Relaxed surfaces of ZrPtRh2 (P4/mmm)

Miller indices refer to the conventional cell with roughly a = 4.0 Å, c = 3.9 Å. A slab's termination, or an adsorbate's site, needn't be the most stable one. Unless it was free, the lattice is the bulk crystal's, which may come from another functional.

A (111) slab (7 Pt, 14 Rh and 7 Zr atoms), relaxed in r2SCAN:
28
Lattice="5.5735 0 0 2.7228 4.8632 0 0 0 28.7011" pbc="T T F"
Pt 4.177 2.449 7.539
Rh 2.818 0.011 7.556
Rh 1.386 2.454 7.556
Zr 8.285 4.857 7.578
Zr 5.569 3.264 9.742
Pt 1.418 0.831 9.799
Rh 4.213 0.819 9.792
Rh 2.773 3.276 9.792
Zr 2.846 1.668 12.084
Rh 5.63 1.672 12.066
Rh 4.21 4.096 12.066
Pt 6.992 4.099 12.07
Zr 0.128 0.075 14.351
Rh 2.915 0.075 14.351
Rh 1.489 2.507 14.351
Pt 4.276 2.507 14.351
Pt 1.56 0.914 16.632
Rh 4.342 0.917 16.636
Rh 2.922 3.341 16.636
Zr 5.706 3.345 16.617
Rh 5.779 1.737 18.909
Rh 4.339 4.194 18.909
Pt 7.134 4.182 18.903
Zr 2.983 1.749 18.959
Rh 3.011 0.139 21.146
Zr 0.267 0.156 21.124
Rh 1.593 2.56 21.146
Pt 4.375 2.565 21.162

A (110) slab (12 Pt, 24 Rh and 12 Zr atoms), relaxed in r2SCAN:
48
Lattice="5.6371 0 0 0 7.7911 0 0 0 31.9113" pbc="T T F"
Rh 1.397 5.843 7.681
Rh 4.24 5.843 7.681
Zr 0 3.954 8.945
Zr 0 7.733 8.945
Pt 2.819 0.022 8.982
Pt 2.819 3.874 8.982
Rh 1.404 1.948 10.257
Rh 4.233 1.948 10.257
Rh 1.392 5.843 10.337
Rh 4.245 5.843 10.337
Pt 0 0.009 11.723
Zr 2.819 0.022 11.733
Pt 0 3.886 11.723
Zr 2.819 3.873 11.733
Rh 1.4 1.948 13.146
Rh 4.237 1.948 13.146
Rh 1.418 5.843 13.134
Rh 4.219 5.843 13.134
Zr 0 3.908 14.55
Pt 2.819 3.897 14.545
Zr 0 7.779 14.55
Pt 2.819 7.79 14.545
Rh 1.408 1.948 15.952
Rh 4.23 1.948 15.952
Rh 1.411 5.843 15.959
Rh 4.226 5.843 15.959
Pt 0 0.001 17.366
Zr 2.819 0.012 17.362
Pt 0 3.894 17.366
Zr 2.819 3.883 17.362
Rh 1.401 1.948 18.777
Rh 4.236 1.948 18.777
Rh 1.419 5.843 18.765
Rh 4.218 5.843 18.765
Zr 0 3.918 20.179
Pt 2.819 3.905 20.188
Zr 0 7.769 20.179
Pt 2.819 7.782 20.188
Rh 1.427 1.948 21.574
Rh 4.21 1.948 21.574
Rh 1.415 5.843 21.654
Rh 4.222 5.843 21.654
Pt 0 3.918 22.93
Pt 0 7.769 22.93
Zr 2.819 0.058 22.966
Zr 2.819 3.837 22.966
Rh 1.422 1.948 24.23
Rh 4.215 1.948 24.23

A (212) slab (16 Pt, 32 Rh and 16 Zr atoms), relaxed in r2SCAN:
64
Lattice="5.5735 0 0 -0.128 16.8897 0 0 0 25.5201" pbc="T T F"
Rh 2.708 16.828 7.637
Zr 5.399 16.818 7.678
Pt 1.318 14.545 8.222
Rh 4.105 14.558 8.241
Rh 1.385 6.044 8.287
Pt 4.148 6.051 8.263
Rh 2.785 3.738 8.87
Zr -0.028 3.78 8.893
Rh -0.052 12.231 8.875
Zr 2.704 12.222 8.899
Pt 1.417 1.462 9.404
Rh 4.216 1.456 9.418
Rh 1.376 9.925 9.508
Pt 4.156 9.907 9.5
Zr -0.01 7.532 10.094
Rh 2.775 7.583 10.112
Rh -0.074 16.013 10.149
Zr 2.715 15.982 10.119
Pt 1.418 5.192 10.804
Rh 4.211 5.187 10.795
Rh 1.357 13.625 10.819
Pt 4.136 13.639 10.824
Rh 0.058 2.831 11.432
Zr 2.84 2.827 11.43
Zr -0.008 11.278 11.403
Rh 2.77 11.298 11.455
Rh 1.474 0.497 12.127
Pt 4.284 0.5 12.138
Pt 1.426 8.942 12.101
Rh 4.214 8.933 12.101
Rh 0.067 6.608 12.739
Zr 2.853 6.622 12.72
Zr -0.002 15.036 12.8
Rh 2.783 15.05 12.781
Rh 1.505 4.271 13.393
Pt 4.268 4.269 13.382
Pt 1.425 12.716 13.419
Rh 4.21 12.725 13.419
Zr 0.139 1.942 14.09
Rh 2.921 1.937 14.089
Rh 0.08 10.361 14.065
Zr 2.859 10.38 14.117
Rh 1.494 8.033 14.701
Pt 4.288 8.019 14.696
Pt 1.433 16.466 14.716
Rh 4.214 16.471 14.725
Rh 2.924 5.645 15.371
Zr 0.135 5.676 15.402
Rh 0.075 14.076 15.408
Zr 2.861 14.126 15.426
Rh 1.475 11.733 16.013
Pt 4.268 11.751 16.021
Pt 1.562 3.306 16.116
Rh 4.336 3.312 16.102
Zr 3.006 0.988 16.627
Zr 0.146 9.436 16.621
Rh 2.902 9.427 16.645
Rh 0.193 1.03 16.65
Rh 1.466 15.614 17.233
Pt 1.533 7.113 17.298
Rh 4.32 7.1 17.279
Pt 4.276 15.607 17.257
Zr 3.026 4.84 17.842
Rh 0.143 4.83 17.883

A (101) slab (12 Pt, 24 Rh and 12 Zr atoms), relaxed in r2SCAN:
48
Lattice="5.5735 0 0 0 7.9721 0 0 0 31.7161" pbc="T T F"
Pt 1.433 5.979 7.638
Rh 4.204 5.979 7.667
Rh 2.792 0.009 8.967
Zr 0.03 4.026 8.962
Rh 2.792 3.977 8.967
Zr 0.03 7.932 8.962
Rh 1.372 1.993 10.216
Pt 4.16 1.993 10.207
Rh 1.37 5.979 10.315
Pt 4.161 5.979 10.324
Zr 2.73 0.031 11.684
Rh 5.513 0.018 11.664
Zr 2.73 3.955 11.684
Rh 5.513 3.968 11.664
Pt 1.286 1.993 13.084
Rh 4.093 1.993 13.083
Pt 1.304 5.979 13.063
Rh 4.081 5.979 13.071
Rh 2.657 0.001 14.465
Rh 2.657 3.985 14.465
Zr 5.445 3.994 14.473
Zr 5.445 7.964 14.473
Rh 1.234 1.993 15.866
Pt 4.02 1.993 15.86
Rh 1.232 5.979 15.85
Pt 4.02 5.979 15.856
Zr 2.595 0.008 17.243
Zr 2.595 3.978 17.243
Rh 5.383 -0.001 17.251
Rh 5.383 3.987 17.251
Rh 3.96 1.993 18.646
Pt 1.181 5.979 18.632
Rh 3.947 5.979 18.633
Pt 1.163 1.993 18.653
Zr 5.31 4.017 20.032
Zr 5.31 7.941 20.032
Rh 2.527 4.004 20.052
Rh 2.527 7.954 20.052
Rh 1.097 1.993 21.401
Pt 3.879 1.993 21.392
Rh 1.094 5.979 21.5
Pt 3.88 5.979 21.509
Rh 5.249 3.995 22.749
Rh 5.249 7.963 22.749
Zr 2.437 0.04 22.754
Zr 2.437 3.946 22.754
Rh 3.836 1.993 24.049
Pt 1.034 1.993 24.078
